Relaxed structures: P63/mmc C(0001) on P42/mnm GeO2(100)

12 cells of C(0001) on 5 of GeO2(100), with [1-100] along [010]; the film is strained by +3.4% and −2.4% in the plane and +0.2% along its normal. The learned potential PET-MAD placed the film on the substrate, for up to three pairs of terminations. DFT then relaxed up to 6 Å on each side of the interface, with the rest of the substrate held and the rest of the film rigid, and the same atoms of each slab alone.

The strained slab of P63/mmc C(0001) alone (C96), relaxed in r2SCAN+rVV10:
96
Lattice="0 4.3996 0 -14.3764 0 0 0 0 24" pbc="T T F"
C -11.716 0.259 6.83
C -9.316 0.262 6.848
C -10.517 1.002 6.816
C -10.514 2.458 6.818
C -11.714 3.203 6.83
C -9.316 3.205 6.845
C -12.913 1.003 6.89
C -8.117 1.004 6.908
C -12.911 2.458 6.889
C -8.117 2.461 6.912
C -14.109 0.257 6.967
C -6.921 0.262 7.002
C -14.107 3.201 6.976
C -6.92 3.205 6.997
C -4.525 0.261 7.137
C -2.126 0.257 7.12
C -5.723 1.006 7.078
C -0.929 1.002 7.055
C -5.722 2.463 7.08
C -0.928 2.458 7.052
C -4.522 3.204 7.132
C -2.125 3.201 7.126
C -3.324 1.002 7.15
C -3.324 2.458 7.15
C -11.697 0.22 10.304
C -9.297 0.222 10.314
C -11.693 1.676 10.303
C -9.298 1.678 10.315
C -12.892 2.418 10.337
C -10.496 2.423 10.294
C -12.894 3.874 10.341
C -10.497 3.88 10.294
C -14.091 0.218 10.392
C -6.9 0.217 10.412
C -14.089 1.674 10.39
C -6.903 1.673 10.411
C -8.098 2.421 10.36
C -0.914 2.413 10.443
C -8.099 3.877 10.358
C -0.91 3.869 10.444
C -4.507 0.213 10.494
C -2.108 0.213 10.484
C -4.506 1.67 10.494
C -2.112 1.669 10.486
C -5.704 2.414 10.464
C -3.308 2.415 10.503
C -5.705 3.87 10.461
C -3.307 3.871 10.501
C -14.066 0.265 13.82
C -11.669 0.265 13.82
C -9.274 0.265 13.82
C -6.877 0.265 13.82
C -4.481 0.265 13.82
C -2.085 0.265 13.82
C -12.868 1.007 13.82
C -10.472 1.007 13.82
C -8.076 1.007 13.82
C -5.68 1.007 13.82
C -3.284 1.007 13.82
C -0.888 1.007 13.82
C -12.868 2.464 13.82
C -10.472 2.464 13.82
C -8.075 2.464 13.82
C -5.679 2.464 13.82
C -3.283 2.464 13.82
C -0.887 2.464 13.82
C -14.066 3.206 13.82
C -11.67 3.206 13.82
C -9.274 3.206 13.82
C -6.878 3.206 13.82
C -4.482 3.206 13.82
C -2.086 3.206 13.82
C -14.074 0.183 17.363
C -11.678 0.183 17.363
C -9.282 0.183 17.363
C -6.886 0.183 17.363
C -4.49 0.183 17.363
C -2.094 0.183 17.363
C -14.074 1.641 17.362
C -11.678 1.641 17.362
C -9.282 1.641 17.362
C -6.886 1.641 17.362
C -4.49 1.641 17.362
C -2.094 1.641 17.362
C -12.876 2.383 17.363
C -10.48 2.383 17.363
C -8.084 2.383 17.363
C -5.688 2.383 17.363
C -3.292 2.383 17.363
C -0.896 2.383 17.363
C -12.876 3.841 17.362
C -10.48 3.841 17.362
C -8.084 3.841 17.362
C -5.688 3.841 17.362
C -3.292 3.841 17.362
C -0.896 3.841 17.362
